Relaxed crystal structures

Fe4B6O13 (I-42m), relaxed in r2SCAN+U+rVV10:
{"group": "I-42m", "cell": {"a": 7.582, "c": 7.398}, "sites": [["Fe", "8i", 0.1564, 0.1564, 0.3576], ["B", "4d", 0, 0.5, 0.25], ["B", "8f", 0.2482, 0, 0], ["O", "2b", 0, 0, 0.5], ["O", "8i", 0.1406, 0.1406, 0.0826], ["O", "16j", 0.0797, 0.3575, 0.8577]]}

Na4Fe3Ge3O12Cl (P-43n), relaxed in r2SCAN+U+rVV10:
{"group": "P-43n", "cell": {"a": 9.173}, "sites": [["Na", "8e", 0.1686, 0.1686, 0.1686], ["Fe", "6d", 0.25, 0, 0.5], ["Ge", "6c", 0.25, 0.5, 0], ["O", "24i", 0.135, 0.1455, 0.4147], ["Cl", "2a", 0, 0, 0]]}

Ba4Fe6O12Se (I-43m), relaxed in r2SCAN+U+rVV10:
{"group": "I-43m", "cell": {"a": 9.846}, "sites": [["Ba", "8c", 0.1919, 0.1919, 0.1919], ["Fe", "12d", 0.25, 0.5, 0], ["Se", "2a", 0, 0, 0], ["O", "24g", 0.1588, 0.1588, 0.4564]]}

Ba4Fe6O12Te (I-43m), relaxed in r2SCAN+U+rVV10:
{"group": "I-43m", "cell": {"a": 9.921}, "sites": [["Ba", "8c", 0.2068, 0.2068, 0.2068], ["Fe", "12d", 0.25, 0.5, 0], ["Te", "2a", 0, 0, 0], ["O", "24g", 0.1615, 0.1615, 0.4695]]}

Ca3Fe2Si3O12 (Ia-3d), relaxed in r2SCAN+U+rVV10:
{"group": "Ia-3d", "cell": {"a": 12.036}, "sites": [["Ca", "24c", 0.125, 0, 0.25], ["Fe", "16a", 0, 0, 0], ["Si", "24d", 0.375, 0, 0.25], ["O", "96h", 0.0394, 0.0495, 0.6557]]}

Tm3Fe5O12 (Ia-3d), relaxed in r2SCAN+U+rVV10:
{"group": "Ia-3d", "cell": {"a": 12.24}, "sites": [["Tm", "24c", 0.125, 0, 0.25], ["Fe", "16a", 0, 0, 0], ["Fe", "24d", 0.375, 0, 0.25], ["O", "96h", 0.0258, 0.0592, 0.6512]]}

YFeO3 (Pnma), relaxed in PBEsol:
{"group": "Pnma", "cell": {"a": 5.601, "b": 7.512, "c": 5.21}, "sites": [["Y", "4c", 0.074, 0.25, 0.979], ["Fe", "4b", 0, 0, 0.5], ["O", "4c", 0.4607, 0.25, 0.1123], ["O", "8d", 0.3064, 0.0572, 0.6914]]}

Ba6Fe7O16Cl (I-42d), relaxed in r2SCAN+U+rVV10:
{"group": "I-42d", "cell": {"a": 13.058, "c": 13.182}, "sites": [["Ba", "8c", 0, 0, 0.2298], ["Ba", "8d", 0.8632, 0.25, 0.125], ["Ba", "8d", 0.3943, 0.25, 0.125], ["Fe", "4b", 0, 0, 0.5], ["Fe", "8d", 0.1277, 0.25, 0.125], ["Fe", "16e", 0.0141, 0.7646, 0.3587], ["O", "16e", 0.933, 0.6882, 0.4426], ["O", "16e", 0.1488, 0.7191, 0.3314], ["O", "16e", 0.9598, 0.7945, 0.2287], ["O", "16e", 0.0429, 0.8965, 0.4118], ["Cl", "4a", 0, 0, 0]]}

Ba3Fe2TeO9 (P63/mmc), relaxed in PBEsol:
{"group": "P6_3/mmc", "cell": {"a": 5.721, "c": 14.082}, "sites": [["Ba", "2b", 0, 0, 0.25], ["Ba", "4f", "1/3", "2/3", 0.1], ["Te", "2a", 0, 0, 0], ["Fe", "4f", "1/3", "2/3", 0.8382], ["O", "6h", 0.5131, 0.0262, 0.25], ["O", "12k", 0.8371, 0.6742, 0.0804]]}

FeGaO3 (R-3), relaxed in r2SCAN+U+rVV10:
{"group": "R-3", "cell": {"a": 5.024, "c": 13.582}, "sites": [["Fe", "6c", 0, 0, 0.3571], ["Ga", "6c", 0, 0, 0.1467], ["O", "18f", 0.3068, 0.0053, 0.2485]]}

FeGaO3 (R3c), relaxed in r2SCAN+U+rVV10:
{"group": "R3c", "cell": {"a": 5.022, "c": 13.531}, "sites": [["Fe", "6a", 0, 0, 0.3555], ["Ga", "6a", 0, 0, 0.145], ["O", "18b", 0.2999, -0.0069, 0.2492]]}
